Relaxed structures from a DFT study of these cases:
- a 2-atom Ag cluster on TiN(111), with a full layer of O in the places of the next N
- a single Ag adatom on TiN(111), with a full layer of O in the places of the next N
- a 3-atom Ag cluster on TiN(111), with a full layer of O in the places of the next N
- a 4-atom Ag cluster on TiN(111), with a full layer of O in the places of the next N
- a 5-atom Ag cluster on TiN(111), with a full layer of O in the places of the next N
- a 6-atom Ag cluster on TiN(111), with a full layer of O in the places of the next N

They can include metastable forms and reference structures, such as a clean host or a free molecule. Learned potentials proposed many of the starting structures, and made any amorphous part.

A slab (Ag2N36O24Ti48, net moment 0.2 μB), relaxed in RPBE with the first 48 atoms held:
110
Lattice="10.3475 0 0 -5.1737 8.9612 0 0 0 27.7" pbc="T T F"
O 1.725 0 2
O 6.898 0 2
O -0.862 1.494 2
O 4.311 1.494 2
O 1.725 2.987 2
O 6.898 2.987 2
O -0.862 4.481 2
O 4.311 4.481 2
O -3.449 5.974 2
O 1.725 5.974 2
O -0.862 7.468 2
O 4.311 7.468 2
Ti 3.449 0 2.95
Ti 8.623 0 2.95
Ti 0.862 1.494 2.95
Ti 6.036 1.494 2.95
Ti -1.725 2.987 2.95
Ti 3.449 2.987 2.95
Ti 0.862 4.481 2.95
Ti 6.036 4.481 2.95
Ti -1.725 5.974 2.95
Ti 3.449 5.974 2.95
Ti -4.312 7.468 2.95
Ti 0.862 7.468 2.95
N 0 0 4.17
N 5.174 0 4.17
N 2.587 1.494 4.17
N 7.761 1.494 4.17
N 0 2.987 4.17
N 5.174 2.987 4.17
N -2.587 4.481 4.17
N 2.587 4.481 4.17
N 0 5.974 4.17
N 5.174 5.974 4.17
N -2.587 7.468 4.17
N 2.587 7.468 4.17
Ti 1.725 0 5.389
Ti 6.898 0 5.389
Ti -0.862 1.494 5.389
Ti 4.311 1.494 5.389
Ti 1.725 2.987 5.389
Ti 6.898 2.987 5.389
Ti -0.862 4.481 5.389
Ti 4.311 4.481 5.389
Ti -3.449 5.974 5.389
Ti 1.725 5.974 5.389
Ti -0.862 7.468 5.389
Ti 4.311 7.468 5.389
N 3.448 0.002 6.639
N 0.862 1.494 6.64
N 6.035 1.492 6.64
N 3.449 2.989 6.64
N 8.622 2.985 6.639
N 0.862 4.481 6.637
N 6.037 4.481 6.64
N -1.724 5.974 6.637
N 3.451 5.974 6.639
N -4.31 7.468 6.64
N 0.862 7.467 6.637
N 3.448 8.96 6.64
Ti 0 0 7.865
Ti 2.586 1.495 7.871
Ti 7.76 1.492 7.87
Ti -0.001 2.99 7.871
Ti 5.174 2.987 7.865
Ti -2.583 4.482 7.871
Ti 2.583 4.483 7.87
Ti 0 5.974 7.869
Ti 5.176 5.974 7.87
Ti -2.583 7.465 7.87
Ti 2.584 7.465 7.872
Ti -0.001 8.957 7.872
N 1.724 0 9.131
N 6.9 0.004 9.13
N -0.862 1.493 9.131
N 4.312 1.494 9.132
N 1.728 2.982 9.128
N 6.897 2.987 9.132
N -0.864 4.478 9.127
N 4.312 4.48 9.132
N 1.728 5.975 9.128
N 6.893 5.974 9.128
N -0.863 7.47 9.129
N 4.311 7.469 9.132
Ti 0.864 4.481 10.349
Ti 0.859 1.5 10.396
Ti 6.035 1.489 10.395
Ti -1.721 2.993 10.395
Ti 3.446 2.992 10.395
Ti 6.042 4.481 10.395
Ti -1.725 5.975 10.354
Ti 3.445 5.973 10.396
Ti -4.306 7.467 10.394
Ti 0.862 7.468 10.362
Ti -1.723 8.957 10.395
Ti 3.446 8.958 10.395
O 0.001 -0.001 11.351
O 5.172 0.001 11.357
O 2.587 1.494 11.352
O 7.76 1.492 11.352
O -0.002 2.985 11.353
O 5.173 2.988 11.351
O 2.589 4.482 11.355
O 7.76 4.479 11.354
O 0 5.973 11.405
O 5.174 5.974 11.352
O -2.587 7.469 11.354
O 2.589 7.467 11.357
Ag -0.081 5.749 13.814
Ag -0.549 4.835 16.235

A slab (Ag2N36O24Ti48, net moment 0.2 μB), relaxed in PBEsol with the first 48 atoms held:
110
Lattice="10.3475 0 0 -5.1737 8.9612 0 0 0 27.7" pbc="T T F"
O 1.725 0 2
O 6.898 0 2
O -0.862 1.494 2
O 4.311 1.494 2
O 1.725 2.987 2
O 6.898 2.987 2
O -0.862 4.481 2
O 4.311 4.481 2
O -3.449 5.974 2
O 1.725 5.974 2
O -0.862 7.468 2
O 4.311 7.468 2
Ti 3.449 0 2.95
Ti 8.623 0 2.95
Ti 0.862 1.494 2.95
Ti 6.036 1.494 2.95
Ti -1.725 2.987 2.95
Ti 3.449 2.987 2.95
Ti 0.862 4.481 2.95
Ti 6.036 4.481 2.95
Ti -1.725 5.974 2.95
Ti 3.449 5.974 2.95
Ti -4.312 7.468 2.95
Ti 0.862 7.468 2.95
N 0 0 4.17
N 5.174 0 4.17
N 2.587 1.494 4.17
N 7.761 1.494 4.17
N 0 2.987 4.17
N 5.174 2.987 4.17
N -2.587 4.481 4.17
N 2.587 4.481 4.17
N 0 5.974 4.17
N 5.174 5.974 4.17
N -2.587 7.468 4.17
N 2.587 7.468 4.17
Ti 1.725 0 5.389
Ti 6.898 0 5.389
Ti -0.862 1.494 5.389
Ti 4.311 1.494 5.389
Ti 1.725 2.987 5.389
Ti 6.898 2.987 5.389
Ti -0.862 4.481 5.389
Ti 4.311 4.481 5.389
Ti -3.449 5.974 5.389
Ti 1.725 5.974 5.389
Ti -0.862 7.468 5.389
Ti 4.311 7.468 5.389
N 3.452 0.001 6.596
N 0.864 1.493 6.593
N 6.036 1.492 6.594
N 3.451 2.989 6.596
N 8.621 2.985 6.59
N 0.862 4.481 6.591
N 6.035 4.482 6.593
N -1.724 5.974 6.591
N 3.449 5.977 6.596
N -4.311 7.47 6.596
N 0.862 7.467 6.594
N 3.448 8.96 6.594
Ti 5.178 0.001 7.806
Ti 10.343 0.005 7.798
Ti 2.587 1.494 7.796
Ti 7.761 1.494 7.796
Ti -0.002 2.987 7.788
Ti 5.18 2.986 7.798
Ti -2.586 4.479 7.787
Ti 2.58 4.484 7.791
Ti -0.002 5.972 7.797
Ti 5.175 5.975 7.796
Ti -2.58 7.464 7.791
Ti 2.585 7.472 7.806
N -0.857 1.488 9.02
N 4.31 1.495 9.028
N 1.732 2.983 9.019
N 6.891 2.988 9.02
N -0.859 4.486 9.012
N 4.31 4.481 9.025
N 1.727 5.979 9.026
N 6.89 5.979 9.019
N -0.86 7.472 9.026
N 4.313 7.467 9.028
N -3.449 8.96 9.025
N 1.723 8.959 9.033
Ti 6.037 1.483 10.246
Ti -1.722 2.993 10.169
Ti 0.873 4.474 10.217
Ti -1.736 5.98 10.216
Ti 3.439 8.957 10.246
Ti 0.858 1.503 10.262
Ti 3.461 2.987 10.263
Ti 6.046 4.482 10.262
Ti 3.447 5.975 10.26
Ti -4.317 7.478 10.263
Ti 0.861 7.465 10.257
Ti -1.723 8.96 10.26
O 0.002 0.008 11.196
O 2.587 1.496 11.187
O 7.762 1.497 11.25
O 0.006 2.989 11.201
O 5.18 2.994 11.196
O -2.589 4.487 11.201
O 2.59 4.48 11.188
O 5.175 5.975 11.187
O -2.589 7.47 11.188
O 2.586 7.462 11.199
O -0.005 8.958 11.199
O -0.016 5.947 11.251
Ag 8.446 2.676 13.172
Ag -0.597 4.941 13.283

A slab (Ag2N36O24Ti48, net moment 0.2 μB), relaxed in RPBE with the first 48 atoms held:
110
Lattice="10.3475 0 0 -5.1737 8.9612 0 0 0 27.7" pbc="T T F"
O 1.725 0 2
O 6.898 0 2
O -0.862 1.494 2
O 4.311 1.494 2
O 1.725 2.987 2
O 6.898 2.987 2
O -0.862 4.481 2
O 4.311 4.481 2
O -3.449 5.974 2
O 1.725 5.974 2
O -0.862 7.468 2
O 4.311 7.468 2
Ti 3.449 0 2.95
Ti 8.623 0 2.95
Ti 0.862 1.494 2.95
Ti 6.036 1.494 2.95
Ti -1.725 2.987 2.95
Ti 3.449 2.987 2.95
Ti 0.862 4.481 2.95
Ti 6.036 4.481 2.95
Ti -1.725 5.974 2.95
Ti 3.449 5.974 2.95
Ti -4.312 7.468 2.95
Ti 0.862 7.468 2.95
N 0 0 4.17
N 5.174 0 4.17
N 2.587 1.494 4.17
N 7.761 1.494 4.17
N 0 2.987 4.17
N 5.174 2.987 4.17
N -2.587 4.481 4.17
N 2.587 4.481 4.17
N 0 5.974 4.17
N 5.174 5.974 4.17
N -2.587 7.468 4.17
N 2.587 7.468 4.17
Ti 1.725 0 5.389
Ti 6.898 0 5.389
Ti -0.862 1.494 5.389
Ti 4.311 1.494 5.389
Ti 1.725 2.987 5.389
Ti 6.898 2.987 5.389
Ti -0.862 4.481 5.389
Ti 4.311 4.481 5.389
Ti -3.449 5.974 5.389
Ti 1.725 5.974 5.389
Ti -0.862 7.468 5.389
Ti 4.311 7.468 5.389
N 3.449 0.001 6.64
N 0.862 1.495 6.64
N 6.035 1.492 6.641
N 3.449 2.988 6.641
N 8.622 2.986 6.64
N 0.862 4.481 6.638
N 6.038 4.48 6.64
N -1.724 5.974 6.638
N 3.451 5.974 6.64
N -4.309 7.468 6.641
N 0.863 7.467 6.638
N 3.449 8.96 6.641
Ti 0.001 0 7.866
Ti 2.586 1.495 7.871
Ti 7.76 1.492 7.871
Ti -0.001 2.991 7.872
Ti 5.174 2.986 7.865
Ti -2.583 4.482 7.873
Ti 2.585 4.484 7.871
Ti -0.001 5.975 7.869
Ti 5.176 5.974 7.871
Ti -2.583 7.465 7.873
Ti 2.584 7.465 7.872
Ti 0 8.957 7.873
N 1.724 0 9.133
N 6.901 0.004 9.131
N -0.861 1.493 9.133
N 4.313 1.494 9.133
N 1.728 2.982 9.129
N 6.898 2.986 9.133
N -0.864 4.478 9.13
N 4.313 4.479 9.132
N 1.728 5.974 9.129
N 6.894 5.974 9.131
N -0.863 7.469 9.131
N 4.313 7.468 9.133
Ti 0.861 1.496 10.398
Ti 6.035 1.487 10.397
Ti -1.723 2.99 10.399
Ti 3.45 2.989 10.396
Ti 0.864 4.479 10.355
Ti 6.042 4.481 10.393
Ti -1.724 5.973 10.36
Ti 3.448 5.975 10.398
Ti -4.305 7.467 10.396
Ti 0.863 7.467 10.359
Ti -1.721 8.956 10.396
Ti 3.447 8.957 10.393
O 0.001 0 11.355
O 5.173 0.001 11.357
O 2.587 1.494 11.354
O 7.761 1.493 11.356
O -0.001 2.986 11.356
O 5.174 2.986 11.354
O -2.585 4.476 11.358
O 2.589 4.482 11.353
O 0.003 5.971 11.41
O 5.174 5.973 11.355
O -2.586 7.47 11.358
O 2.59 7.464 11.357
Ag 0.058 5.913 13.825
Ag 0.173 5.816 16.454

A slab (Ag2N36O24Ti48, net moment 0.1 μB), relaxed in PBEsol with the first 48 atoms held:
110
Lattice="10.3475 0 0 -5.1737 8.9612 0 0 0 27.7" pbc="T T F"
O 1.725 0 2
O 6.898 0 2
O -0.862 1.494 2
O 4.311 1.494 2
O 1.725 2.987 2
O 6.898 2.987 2
O -0.862 4.481 2
O 4.311 4.481 2
O -3.449 5.974 2
O 1.725 5.974 2
O -0.862 7.468 2
O 4.311 7.468 2
Ti 3.449 0 2.95
Ti 8.623 0 2.95
Ti 0.862 1.494 2.95
Ti 6.036 1.494 2.95
Ti -1.725 2.987 2.95
Ti 3.449 2.987 2.95
Ti 0.862 4.481 2.95
Ti 6.036 4.481 2.95
Ti -1.725 5.974 2.95
Ti 3.449 5.974 2.95
Ti -4.312 7.468 2.95
Ti 0.862 7.468 2.95
N 0 0 4.17
N 5.174 0 4.17
N 2.587 1.494 4.17
N 7.761 1.494 4.17
N 0 2.987 4.17
N 5.174 2.987 4.17
N -2.587 4.481 4.17
N 2.587 4.481 4.17
N 0 5.974 4.17
N 5.174 5.974 4.17
N -2.587 7.468 4.17
N 2.587 7.468 4.17
Ti 1.725 0 5.389
Ti 6.898 0 5.389
Ti -0.862 1.494 5.389
Ti 4.311 1.494 5.389
Ti 1.725 2.987 5.389
Ti 6.898 2.987 5.389
Ti -0.862 4.481 5.389
Ti 4.311 4.481 5.389
Ti -3.449 5.974 5.389
Ti 1.725 5.974 5.389
Ti -0.862 7.468 5.389
Ti 4.311 7.468 5.389
N 3.448 0.002 6.594
N 0.862 1.494 6.593
N 6.035 1.492 6.594
N 3.449 2.988 6.593
N 8.622 2.986 6.593
N 0.862 4.481 6.591
N 6.038 4.48 6.595
N -1.724 5.974 6.592
N 3.451 5.974 6.593
N -4.31 7.468 6.594
N 0.862 7.467 6.592
N 3.449 8.96 6.594
Ti 0.002 0.001 7.788
Ti 2.584 1.498 7.796
Ti 7.76 1.493 7.792
Ti -0.001 2.989 7.792
Ti 5.172 2.986 7.788
Ti -2.582 4.481 7.796
Ti 2.586 4.482 7.791
Ti 0 5.974 7.793
Ti 5.175 5.975 7.792
Ti -2.583 7.465 7.794
Ti 2.585 7.464 7.795
Ti 0 8.957 7.794
N 1.724 0 9.025
N 6.9 0.004 9.023
N -0.862 1.492 9.025
N 4.312 1.495 9.025
N 1.729 2.981 9.021
N 6.897 2.987 9.024
N -0.867 4.479 9.019
N 4.313 4.48 9.025
N 1.729 5.977 9.019
N 6.895 5.974 9.023
N -0.863 7.469 9.024
N 4.312 7.47 9.024
Ti 0.866 4.473 10.191
Ti -1.73 5.978 10.232
Ti 0.862 7.475 10.231
Ti 0.858 1.497 10.263
Ti 6.035 1.493 10.256
Ti -1.72 2.99 10.259
Ti 3.448 2.993 10.263
Ti 6.042 4.483 10.257
Ti 3.445 5.973 10.259
Ti -4.309 7.468 10.256
Ti -1.723 8.959 10.256
Ti 3.446 8.958 10.257
O -0.001 0 11.185
O 5.173 0.002 11.186
O 2.587 1.495 11.185
O 7.76 1.493 11.183
O -0.006 2.986 11.191
O 5.174 2.988 11.185
O -2.584 4.478 11.19
O 2.591 4.486 11.191
O 0 5.975 11.228
O 5.174 5.974 11.183
O -2.588 7.47 11.186
O 2.588 7.463 11.189
Ag 0.485 5.179 13.256
Ag 1.025 4.309 15.584

A slab (Ag3N36O24Ti48), relaxed in r2SCAN+rVV10 with the first 48 atoms held:
111
Lattice="10.3475 0 0 -5.1737 8.9612 0 0 0 27.7" pbc="T T F"
O 1.725 0 2
O 6.898 0 2
O -0.862 1.494 2
O 4.311 1.494 2
O 1.725 2.987 2
O 6.898 2.987 2
O -0.862 4.481 2
O 4.311 4.481 2
O -3.449 5.974 2
O 1.725 5.974 2
O -0.862 7.468 2
O 4.311 7.468 2
Ti 3.449 0 2.95
Ti 8.623 0 2.95
Ti 0.862 1.494 2.95
Ti 6.036 1.494 2.95
Ti -1.725 2.987 2.95
Ti 3.449 2.987 2.95
Ti 0.862 4.481 2.95
Ti 6.036 4.481 2.95
Ti -1.725 5.974 2.95
Ti 3.449 5.974 2.95
Ti -4.312 7.468 2.95
Ti 0.862 7.468 2.95
N 0 0 4.17
N 5.174 0 4.17
N 2.587 1.494 4.17
N 7.761 1.494 4.17
N 0 2.987 4.17
N 5.174 2.987 4.17
N -2.587 4.481 4.17
N 2.587 4.481 4.17
N 0 5.974 4.17
N 5.174 5.974 4.17
N -2.587 7.468 4.17
N 2.587 7.468 4.17
Ti 1.725 0 5.389
Ti 6.898 0 5.389
Ti -0.862 1.494 5.389
Ti 4.311 1.494 5.389
Ti 1.725 2.987 5.389
Ti 6.898 2.987 5.389
Ti -0.862 4.481 5.389
Ti 4.311 4.481 5.389
Ti -3.449 5.974 5.389
Ti 1.725 5.974 5.389
Ti -0.862 7.468 5.389
Ti 4.311 7.468 5.389
N 8.626 0 6.611
N 0.861 1.491 6.611
N 6.04 1.491 6.603
N -1.722 2.987 6.608
N 3.445 2.985 6.604
N 0.859 4.481 6.611
N 6.036 4.485 6.604
N -1.723 5.977 6.611
N 3.447 5.976 6.608
N -4.313 7.471 6.611
N 0.864 7.465 6.611
N -1.726 8.959 6.608
Ti 0 0 7.841
Ti 5.174 0 7.814
Ti 2.586 1.49 7.82
Ti 7.764 1.494 7.82
Ti 0.001 2.983 7.829
Ti 5.174 2.987 7.796
Ti -2.588 4.481 7.813
Ti 2.586 4.48 7.814
Ti 0 5.974 7.824
Ti 5.171 5.976 7.819
Ti -2.591 7.469 7.829
Ti 2.59 7.47 7.829
N 4.305 1.485 9.037
N 6.909 2.986 9.037
N 4.307 4.491 9.037
N 1.723 0.002 9.073
N 9.484 1.492 9.073
N 1.714 2.988 9.058
N -0.862 4.485 9.066
N -3.444 5.983 9.058
N 1.721 5.973 9.066
N -0.859 7.465 9.066
N 4.314 7.468 9.073
N 1.73 8.952 9.058
Ti 6.032 1.485 10.224
Ti 3.444 2.995 10.224
Ti 6.046 4.483 10.224
Ti 8.626 0.007 10.304
Ti 0.867 1.487 10.303
Ti -1.712 2.985 10.292
Ti 0.875 4.481 10.315
Ti -1.73 5.964 10.314
Ti 3.447 5.987 10.294
Ti 0.856 7.478 10.313
Ti 6.028 7.468 10.306
Ti -1.734 8.952 10.291
O 5.175 0.016 11.244
O 0.003 2.994 11.247
O 5.174 2.989 11.171
O 2.6 4.473 11.244
O 7.747 4.475 11.244
O 0 5.974 11.24
O -2.583 7.463 11.246
O 2.581 7.467 11.247
O 0 0.001 11.256
O 2.619 1.505 11.292
O 7.735 1.514 11.292
O 5.169 5.94 11.292
Ag 3.849 2.158 13.399
Ag 6.531 2.199 13.406
Ag 5.156 4.502 13.409

A slab (Ag3N36O24Ti48), relaxed in r2SCAN+rVV10 with the first 48 atoms held:
111
Lattice="10.3475 0 0 -5.1737 8.9612 0 0 0 27.7" pbc="T T F"
O 1.725 0 2
O 6.898 0 2
O -0.862 1.494 2
O 4.311 1.494 2
O 1.725 2.987 2
O 6.898 2.987 2
O -0.862 4.481 2
O 4.311 4.481 2
O -3.449 5.974 2
O 1.725 5.974 2
O -0.862 7.468 2
O 4.311 7.468 2
Ti 3.449 0 2.95
Ti 8.623 0 2.95
Ti 0.862 1.494 2.95
Ti 6.036 1.494 2.95
Ti -1.725 2.987 2.95
Ti 3.449 2.987 2.95
Ti 0.862 4.481 2.95
Ti 6.036 4.481 2.95
Ti -1.725 5.974 2.95
Ti 3.449 5.974 2.95
Ti -4.312 7.468 2.95
Ti 0.862 7.468 2.95
N 0 0 4.17
N 5.174 0 4.17
N 2.587 1.494 4.17
N 7.761 1.494 4.17
N 0 2.987 4.17
N 5.174 2.987 4.17
N -2.587 4.481 4.17
N 2.587 4.481 4.17
N 0 5.974 4.17
N 5.174 5.974 4.17
N -2.587 7.468 4.17
N 2.587 7.468 4.17
Ti 1.725 0 5.389
Ti 6.898 0 5.389
Ti -0.862 1.494 5.389
Ti 4.311 1.494 5.389
Ti 1.725 2.987 5.389
Ti 6.898 2.987 5.389
Ti -0.862 4.481 5.389
Ti 4.311 4.481 5.389
Ti -3.449 5.974 5.389
Ti 1.725 5.974 5.389
Ti -0.862 7.468 5.389
Ti 4.311 7.468 5.389
N 3.451 0 6.609
N 8.623 0.002 6.61
N 0.861 1.494 6.61
N 6.037 1.494 6.61
N -1.726 2.99 6.609
N 3.447 2.985 6.61
N 0.862 4.48 6.611
N 6.035 4.481 6.608
N -1.723 5.976 6.608
N 3.449 5.973 6.609
N -4.312 7.469 6.605
N 0.866 7.469 6.61
Ti 5.179 0 7.821
Ti 2.584 1.49 7.826
Ti 7.763 1.498 7.825
Ti -0.003 2.987 7.825
Ti 5.171 2.986 7.816
Ti -2.589 4.487 7.822
Ti 2.587 4.477 7.822
Ti 0.003 5.977 7.817
Ti 5.176 5.98 7.823
Ti -2.592 7.469 7.823
Ti 2.592 7.468 7.825
Ti -5.17 8.957 7.826
N -3.447 5.971 9.048
N 1.727 0.005 9.056
N 6.893 0.001 9.064
N -0.865 1.498 9.063
N 4.315 1.499 9.063
N 1.727 2.992 9.064
N 6.902 2.98 9.06
N -0.858 4.475 9.061
N 4.306 4.477 9.055
N 1.719 5.974 9.063
N -0.856 7.47 9.055
N 4.306 7.468 9.056
Ti -4.307 7.464 10.232
Ti 3.445 0.004 10.276
Ti 8.619 0.002 10.274
Ti 0.866 1.499 10.275
Ti 6.033 1.495 10.314
Ti -1.725 2.991 10.32
Ti 3.447 2.985 10.314
Ti 0.863 4.485 10.31
Ti 6.041 4.478 10.255
Ti -1.725 5.967 10.26
Ti 3.449 5.981 10.281
Ti 0.866 7.469 10.314
O 2.586 1.489 11.245
O 7.76 1.499 11.244
O -0.005 2.99 11.243
O 5.172 2.994 11.248
O -2.592 4.488 11.248
O 2.591 4.481 11.244
O -0.005 5.98 11.248
O 2.591 7.466 11.245
O -0.001 8.958 11.244
O -0.004 0.007 11.285
O 5.165 5.955 11.26
O -2.565 7.466 11.258
Ag -4.795 8.342 13.465
Ag 5.586 5.684 13.615
Ag -2.487 7.029 13.637

A slab (Ag3N36O24Ti48), relaxed in r2SCAN+rVV10 with the first 48 atoms held:
111
Lattice="10.3475 0 0 -5.1737 8.9612 0 0 0 27.7" pbc="T T F"
O 1.725 0 2
O 6.898 0 2
O -0.862 1.494 2
O 4.311 1.494 2
O 1.725 2.987 2
O 6.898 2.987 2
O -0.862 4.481 2
O 4.311 4.481 2
O -3.449 5.974 2
O 1.725 5.974 2
O -0.862 7.468 2
O 4.311 7.468 2
Ti 3.449 0 2.95
Ti 8.623 0 2.95
Ti 0.862 1.494 2.95
Ti 6.036 1.494 2.95
Ti -1.725 2.987 2.95
Ti 3.449 2.987 2.95
Ti 0.862 4.481 2.95
Ti 6.036 4.481 2.95
Ti -1.725 5.974 2.95
Ti 3.449 5.974 2.95
Ti -4.312 7.468 2.95
Ti 0.862 7.468 2.95
N 0 0 4.17
N 5.174 0 4.17
N 2.587 1.494 4.17
N 7.761 1.494 4.17
N 0 2.987 4.17
N 5.174 2.987 4.17
N -2.587 4.481 4.17
N 2.587 4.481 4.17
N 0 5.974 4.17
N 5.174 5.974 4.17
N -2.587 7.468 4.17
N 2.587 7.468 4.17
Ti 1.725 0 5.389
Ti 6.898 0 5.389
Ti -0.862 1.494 5.389
Ti 4.311 1.494 5.389
Ti 1.725 2.987 5.389
Ti 6.898 2.987 5.389
Ti -0.862 4.481 5.389
Ti 4.311 4.481 5.389
Ti -3.449 5.974 5.389
Ti 1.725 5.974 5.389
Ti -0.862 7.468 5.389
Ti 4.311 7.468 5.389
N 3.446 -0.001 6.61
N 0.865 1.492 6.608
N 6.035 1.492 6.604
N -1.721 2.986 6.603
N 3.451 2.986 6.609
N 0.865 4.48 6.608
N 6.035 4.48 6.604
N -1.726 5.976 6.607
N 3.445 5.973 6.61
N 0.859 7.465 6.611
N 6.033 7.468 6.611
N 3.447 8.958 6.607
Ti 5.171 0.003 7.814
Ti 10.343 0.004 7.819
Ti 2.586 1.496 7.83
Ti 7.76 1.493 7.811
Ti 0.002 2.985 7.817
Ti 5.178 2.985 7.82
Ti 2.586 4.473 7.83
Ti 7.76 4.477 7.81
Ti -0.005 5.966 7.818
Ti 5.17 5.966 7.813
Ti -2.591 7.464 7.82
Ti 2.583 7.466 7.82
N 6.888 2.986 9.037
N 4.305 1.491 9.062
N 9.489 1.482 9.05
N 1.721 2.986 9.068
N -0.859 4.489 9.05
N 4.305 4.48 9.062
N -3.447 5.98 9.055
N 1.724 5.975 9.064
N -0.862 7.468 9.063
N 4.312 7.465 9.063
N -3.449 8.957 9.064
N 1.727 8.952 9.055
Ti 6.035 1.478 10.246
Ti 8.61 2.985 10.193
Ti 6.035 4.493 10.246
Ti 3.45 0.002 10.312
Ti 8.617 0.009 10.308
Ti 0.87 1.496 10.286
Ti 3.449 2.985 10.294
Ti 0.871 4.475 10.286
Ti -1.73 5.963 10.308
Ti 3.451 5.97 10.313
Ti 0.856 7.458 10.307
Ti 6.029 7.475 10.307
O 10.338 0.001 11.241
O 2.589 1.488 11.245
O 7.761 1.496 11.24
O 2.589 4.483 11.245
O 7.761 4.475 11.239
O -0.01 5.969 11.241
O 5.174 5.972 11.236
O -2.589 7.463 11.233
O 2.585 7.469 11.234
O 0 8.96 11.236
O -0.017 2.986 11.295
O 5.203 2.986 11.293
Ag -1.206 2.988 13.24
Ag 6.421 2.983 13.236
Ag 7.778 2.986 15.472

A slab (Ag3N36O24Ti48), relaxed in r2SCAN+rVV10 with the first 48 atoms held:
111
Lattice="10.3475 0 0 -5.1737 8.9612 0 0 0 27.7" pbc="T T F"
O 1.725 0 2
O 6.898 0 2
O -0.862 1.494 2
O 4.311 1.494 2
O 1.725 2.987 2
O 6.898 2.987 2
O -0.862 4.481 2
O 4.311 4.481 2
O -3.449 5.974 2
O 1.725 5.974 2
O -0.862 7.468 2
O 4.311 7.468 2
Ti 3.449 0 2.95
Ti 8.623 0 2.95
Ti 0.862 1.494 2.95
Ti 6.036 1.494 2.95
Ti -1.725 2.987 2.95
Ti 3.449 2.987 2.95
Ti 0.862 4.481 2.95
Ti 6.036 4.481 2.95
Ti -1.725 5.974 2.95
Ti 3.449 5.974 2.95
Ti -4.312 7.468 2.95
Ti 0.862 7.468 2.95
N 0 0 4.17
N 5.174 0 4.17
N 2.587 1.494 4.17
N 7.761 1.494 4.17
N 0 2.987 4.17
N 5.174 2.987 4.17
N -2.587 4.481 4.17
N 2.587 4.481 4.17
N 0 5.974 4.17
N 5.174 5.974 4.17
N -2.587 7.468 4.17
N 2.587 7.468 4.17
Ti 1.725 0 5.389
Ti 6.898 0 5.389
Ti -0.862 1.494 5.389
Ti 4.311 1.494 5.389
Ti 1.725 2.987 5.389
Ti 6.898 2.987 5.389
Ti -0.862 4.481 5.389
Ti 4.311 4.481 5.389
Ti -3.449 5.974 5.389
Ti 1.725 5.974 5.389
Ti -0.862 7.468 5.389
Ti 4.311 7.468 5.389
N 3.451 0.001 6.61
N 0.864 1.492 6.607
N 6.033 1.489 6.608
N 3.451 2.987 6.611
N 8.62 2.982 6.603
N 0.862 4.48 6.604
N 6.034 4.482 6.607
N -1.725 5.973 6.604
N 3.45 5.976 6.61
N -4.312 7.469 6.611
N 0.861 7.465 6.609
N 3.447 8.957 6.608
Ti 10.342 0.003 7.819
Ti 2.586 1.493 7.821
Ti 7.757 1.487 7.817
Ti -0.003 2.984 7.81
Ti 5.179 2.984 7.819
Ti 2.581 4.482 7.813
Ti 7.76 4.476 7.811
Ti -0.005 5.967 7.819
Ti 5.174 5.973 7.821
Ti -2.583 7.463 7.813
Ti 2.581 7.467 7.831
Ti 0.002 8.956 7.831
N -0.859 4.486 9.037
N 6.898 0 9.068
N -0.856 1.483 9.05
N 4.308 1.492 9.065
N 1.728 2.979 9.055
N 6.886 2.987 9.05
N 4.309 4.479 9.063
N 1.727 5.977 9.062
N 6.889 5.973 9.055
N -0.861 7.471 9.062
N 4.312 7.464 9.064
N -3.449 8.958 9.063
Ti -1.721 2.994 10.193
Ti 0.875 4.474 10.245
Ti -1.737 5.982 10.245
Ti 0.854 1.503 10.311
Ti 6.034 1.483 10.284
Ti 3.46 2.988 10.306
Ti 6.048 4.478 10.31
Ti 3.447 5.973 10.314
Ti -4.315 7.478 10.307
Ti 0.861 7.466 10.296
Ti -1.724 8.958 10.313
Ti 3.44 8.953 10.283
O 0 0.009 11.242
O 2.583 1.494 11.234
O -0.005 2.988 11.24
O 5.181 2.992 11.241
O -2.584 4.476 11.239
O 2.585 4.478 11.235
O 5.176 5.971 11.234
O -2.588 7.464 11.236
O 2.586 7.46 11.245
O -0.006 8.957 11.245
O 7.768 1.506 11.294
O -0.017 5.945 11.294
Ag 8.361 2.503 13.248
Ag -0.641 4.864 13.228
Ag -1.308 3.694 15.473
